Relaxed surfaces of TiSi2 (Cmcm)

Miller indices refer to the conventional cell with roughly a = 3.5 Å, b = 13.5 Å, c = 3.6 Å. A slab's termination, or an adsorbate's site, needn't be the most stable one. Unless it was free, the lattice is the bulk crystal's, which may come from another functional.

A (010) slab with H added as an adsorbate (HSi32Ti16), relaxed in r2SCAN with the first 24 atoms held:
49
Lattice="0 7.1335 0 -7.0521 -3.5668 0 0 0 26.6352" pbc="T T F"
Si -3.526 0.892 6.233
Si 0 0.892 6.233
Si -3.526 4.458 6.233
Si 0 4.458 6.233
Ti -5.289 -0.892 6.719
Ti -1.763 -0.892 6.719
Ti -5.289 2.675 6.719
Ti -1.763 2.675 6.719
Si -5.289 -2.675 8.683
Si -3.526 -0.892 8.689
Si -5.289 0.892 8.683
Si -1.763 0.892 8.683
Si -3.526 2.675 8.689
Si 0 2.675 8.689
Si -1.763 4.458 8.683
Si 0 6.242 8.689
Ti -3.526 0.892 10.683
Ti 0 0.892 10.683
Ti -3.526 4.458 10.683
Ti 0 4.458 10.683
Si -5.289 -0.892 11.278
Si -1.763 -0.892 11.278
Si -5.289 2.675 11.278
Si -1.763 2.675 11.278
Si -5.288 0.894 12.862
Si -1.764 0.89 12.862
Si -5.288 4.456 12.862
Si -1.764 4.461 12.862
Ti -3.533 -0.892 13.446
Ti -3.52 2.675 13.446
Ti 0 2.675 13.439
Ti 0 6.242 13.452
Si -5.291 -0.892 15.466
Si -1.769 -0.892 15.459
Si -3.526 0.892 15.452
Si 0 0.889 15.465
Si -5.283 2.675 15.459
Si -1.761 2.675 15.466
Si -3.526 4.458 15.452
Si 0 4.461 15.465
Ti -5.293 -2.673 17.421
Ti -5.293 0.89 17.421
Ti -1.759 0.894 17.421
Ti -1.759 4.456 17.421
Si -3.538 -0.892 17.859
Si -3.514 2.675 17.859
Si 0 6.242 17.858
Si 0 2.675 18.451
H 0 2.675 19.96

A (010) slab with H added as an adsorbate (HSi32Ti16), relaxed in r2SCAN with the first 24 atoms held:
49
Lattice="0 7.1335 0 -7.0521 -3.5668 0 0 0 26.6352" pbc="T T F"
Si -3.526 0.892 6.233
Si 0 0.892 6.233
Si -3.526 4.458 6.233
Si 0 4.458 6.233
Ti -5.289 -0.892 6.719
Ti -1.763 -0.892 6.719
Ti -5.289 2.675 6.719
Ti -1.763 2.675 6.719
Si -5.289 -2.675 8.683
Si -3.526 -0.892 8.689
Si -5.289 0.892 8.683
Si -1.763 0.892 8.683
Si -3.526 2.675 8.689
Si 0 2.675 8.689
Si -1.763 4.458 8.683
Si 0 6.242 8.689
Ti -3.526 0.892 10.683
Ti 0 0.892 10.683
Ti -3.526 4.458 10.683
Ti 0 4.458 10.683
Si -5.289 -0.892 11.278
Si -1.763 -0.892 11.278
Si -5.289 2.675 11.278
Si -1.763 2.675 11.278
Si -5.29 -2.675 12.854
Si -5.289 0.894 12.863
Si -1.767 0.892 12.862
Si -1.764 4.461 12.86
Ti -3.533 -0.898 13.447
Ti -3.523 2.681 13.446
Ti -0.001 2.675 13.444
Ti -7.051 2.678 13.451
Si -3.528 0.889 15.443
Si -5.297 -0.889 15.463
Si -1.769 -0.894 15.45
Si -0.001 0.893 15.457
Si -5.284 2.673 15.464
Si -1.764 2.679 15.456
Si -3.522 4.46 15.457
Si -0.006 4.464 15.46
Ti -5.298 0.912 17.397
Ti -1.793 0.905 17.385
Ti -1.766 4.455 17.444
Ti -5.327 -2.632 17.47
Si -3.52 -0.869 17.844
Si -0.037 6.251 17.839
Si -3.559 2.712 17.864
Si -7.012 -0.943 18.179
H -6.122 -1.823 19.19

A (131) slab with H added as an adsorbate (HSi32Ti16), relaxed in r2SCAN with the first 24 atoms held:
49
Lattice="3.7185 7.732 0 -6.3125 7.732 0 0 0 21.6015" pbc="T T F"
Si -1.936 2.871 5.943
Si -3.233 10.603 5.943
Si -0.617 0.921 6.206
Si -3.173 5.699 6.216
Si -0.655 5.678 6.218
Si 1.843 5.699 6.216
Si -1.914 8.653 6.206
Si -1.952 13.41 6.218
Ti -4.407 8.088 6.271
Ti 0.609 8.088 6.271
Ti 0.588 3.327 6.486
Ti -0.709 11.059 6.486
Si 0.605 1.522 8.266
Ti -1.918 6.854 8.339
Ti 3.097 6.854 8.339
Si -0.692 9.254 8.266
Si -3.156 4.49 8.426
Si 1.86 4.49 8.426
Si -0.64 4.501 8.451
Ti -3.172 9.854 8.531
Ti 1.844 9.854 8.531
Si -1.937 12.233 8.451
Si -4.423 7.275 8.621
Si 0.593 7.275 8.621
Si -3.195 8.184 10.486
Si 1.819 8.18 10.486
Si -0.654 3.254 10.607
Ti -4.433 5.608 10.566
Ti 0.584 5.61 10.576
Si -1.958 10.961 10.645
Si -4.457 10.968 10.687
Si 0.57 10.976 10.668
Si -1.899 6.211 10.836
Ti -5.71 8.618 10.776
Ti -0.68 8.621 10.761
Si -3.198 13.94 10.829
Ti -1.855 4.409 12.614
Ti -3.175 12.14 12.612
Ti -3.192 7.388 12.848
Si 0.569 9.789 12.847
Si -0.62 2.09 12.913
Si -0.666 6.829 12.883
Ti 1.855 7.443 12.873
Si -4.439 9.767 12.882
Si -1.933 9.799 12.884
Si -1.953 14.501 12.861
Si 0.669 4.919 13.187
Si -0.633 12.573 13.15
H 2.964 8.624 13.996

A (131) slab with H added as an adsorbate (HSi32Ti16), relaxed in r2SCAN with the first 24 atoms held:
49
Lattice="3.7185 7.732 0 -6.3125 7.732 0 0 0 21.6015" pbc="T T F"
Si -1.936 2.871 5.943
Si -3.233 10.603 5.943
Si -0.617 0.921 6.206
Si -3.173 5.699 6.216
Si -0.655 5.678 6.218
Si 1.843 5.699 6.216
Si -1.914 8.653 6.206
Si -1.952 13.41 6.218
Ti -4.407 8.088 6.271
Ti 0.609 8.088 6.271
Ti 0.588 3.327 6.486
Ti -0.709 11.059 6.486
Si 0.605 1.522 8.266
Ti -1.918 6.854 8.339
Ti 3.097 6.854 8.339
Si -0.692 9.254 8.266
Si -3.156 4.49 8.426
Si 1.86 4.49 8.426
Si -0.64 4.501 8.451
Ti -3.172 9.854 8.531
Ti 1.844 9.854 8.531
Si -1.937 12.233 8.451
Si -4.423 7.275 8.621
Si 0.593 7.275 8.621
Si -3.192 8.187 10.48
Si 1.823 8.19 10.479
Ti -4.442 5.611 10.579
Ti 0.582 5.61 10.559
Si -0.66 3.228 10.659
Si -4.444 10.971 10.659
Si -1.951 10.969 10.651
Si 0.561 10.973 10.674
Ti -5.69 8.624 10.752
Ti -0.683 8.618 10.761
Si -3.197 13.957 10.834
Si -1.903 6.212 10.854
Ti -1.922 4.39 12.629
Ti -3.207 12.16 12.617
Ti -3.204 7.405 12.841
Ti 1.822 7.382 12.828
Si -0.651 2.006 12.915
Si -0.679 6.814 12.899
Si -4.474 9.763 12.909
Si -1.957 9.815 12.89
Si 0.566 9.76 12.879
Si -1.975 14.596 12.894
Si 0.584 4.723 13.023
Si -0.678 12.647 13.178
H 1.846 5.549 13.77
